Relaxed point defects in Hf2ZrN (Cmmm)

Each is one defect in a periodic cell, named by the atoms that it adds and removes. Nearby atoms may have rearranged, and its site needn't be the most stable one. Unless it was free, the lattice is the bulk crystal's, which may come from another functional.

O in place of one N atom (Hf24N11OZr12), relaxed in r2SCAN:
48
Lattice="-9.7178 0 0 4.8589 -9.0803 0 -4.8589 0 9.6008" pbc="T T T"
Hf -2.427 -6.008 0.002
Hf 2.437 -6.008 0.002
Hf -7.286 -3.066 0.002
Hf -2.422 -3.066 0.002
O -4.854 -9.077 1.602
Zr -2.378 -9.078 1.602
N 0.005 -9.077 1.602
Zr 2.389 -9.078 1.602
N -7.283 -4.537 1.602
Zr -4.854 -4.546 1.602
N -2.424 -4.537 1.602
Zr 0.005 -4.528 1.602
Hf -4.854 -7.601 3.218
Hf 0.005 -7.609 3.207
Hf -7.281 -6.008 3.202
Hf -2.427 -6.008 3.202
Hf -7.286 -3.066 3.202
Hf -2.422 -3.066 3.202
Hf -9.713 -1.473 3.218
Hf -4.854 -1.466 3.207
Zr -7.285 -9.077 4.796
N -4.854 -9.077 4.805
Zr -2.422 -9.077 4.796
N 0.005 -9.077 4.806
Zr -9.713 -4.534 4.8
N -7.283 -4.537 4.799
Zr -4.854 -4.54 4.8
N -2.424 -4.537 4.8
Hf -4.854 -7.609 6.402
Hf 0.005 -7.609 6.403
Hf -7.283 -6.004 6.402
Hf -2.424 -6.004 6.402
Hf -7.283 -3.071 6.402
Hf -2.424 -3.071 6.402
Hf -9.713 -1.465 6.402
Hf -4.854 -1.465 6.403
Zr -7.281 -9.077 8.009
N -4.854 -9.077 7.999
Zr -2.426 -9.077 8.009
N 0.005 -9.077 8
Zr -9.713 -4.54 8.004
N -7.283 -4.537 8.005
Zr -4.854 -4.534 8.004
N -2.424 -4.537 8.005
Hf -9.713 -7.601 9.587
Hf -4.854 -7.609 9.598
Hf -9.713 -1.465 9.598
Hf -4.854 -1.473 9.587

One N vacancy (Hf24N11Zr12), relaxed in r2SCAN:
47
Lattice="-9.7178 0 0 4.8589 -9.0803 0 -4.8589 0 9.6008" pbc="T T T"
Hf -4.859 -7.62 0.007
Hf -2.436 -6.009 0.001
Hf 2.436 -6.009 0.001
Hf -7.295 -3.071 0.001
Hf -2.423 -3.071 0.001
Hf 0 -1.46 0.007
N -7.288 -4.54 1.6
Zr -4.859 -4.543 1.6
N -2.429 -4.54 1.6
Zr 0 -4.538 1.6
Zr -7.234 0 1.6
N -4.859 0 1.6
Zr -2.484 0 1.6
Hf -4.859 -7.62 3.193
Hf 0 -7.611 3.212
Hf -7.281 -6.009 3.199
Hf -2.436 -6.009 3.199
Hf -7.295 -3.071 3.199
Hf -2.423 -3.071 3.199
Hf -9.718 -1.46 3.193
Hf -4.859 -1.469 3.212
N -7.288 -4.54 4.799
Zr -4.859 -4.535 4.798
N -2.429 -4.54 4.799
Zr 0 -4.545 4.798
Zr -12.133 0 4.775
N -9.718 0 4.815
Zr -7.303 0 4.775
N -4.859 0 4.813
Hf -4.859 -7.61 6.396
Hf 0 -7.61 6.405
Hf -7.288 -6.005 6.401
Hf -2.429 -6.005 6.401
Hf -7.288 -3.076 6.401
Hf -2.429 -3.076 6.401
Hf -9.718 -1.47 6.396
Hf -4.859 -1.47 6.405
Zr -9.718 -4.535 8.003
N -7.288 -4.54 8.002
Zr -4.859 -4.545 8.003
N -2.429 -4.54 8.002
Zr -12.162 0 8.026
N -9.718 0 7.988
Zr -7.274 0 8.026
N -4.859 0 7.986
Hf -4.859 -7.611 9.589
Hf -9.718 -1.469 9.589
